Relaxed crystal structures

Fe3Al (Fm-3m), relaxed in PBE:
{"group": "Fm-3m", "cell": {"a": 5.74}, "sites": [["Al", "4a", 0, 0, 0], ["Fe", "4b", 0.5, 0.5, 0.5], ["Fe", "8c", 0.25, 0.25, 0.25]]}

Fe3Rh (Fm-3m), relaxed in PBE:
{"group": "Fm-3m", "cell": {"a": 5.885}, "sites": [["Rh", "4a", 0, 0, 0], ["Fe", "4b", 0.5, 0.5, 0.5], ["Fe", "8c", 0.25, 0.25, 0.25]]}

Fe3Rh (P4/mmm), relaxed in r2SCAN:
{"group": "P4/mmm", "cell": {"a": 4.153, "c": 2.927}, "sites": [["Rh", "1a", 0, 0, 0], ["Fe", "1c", 0.5, 0.5, 0], ["Fe", "2e", 0, 0.5, 0.5]]}
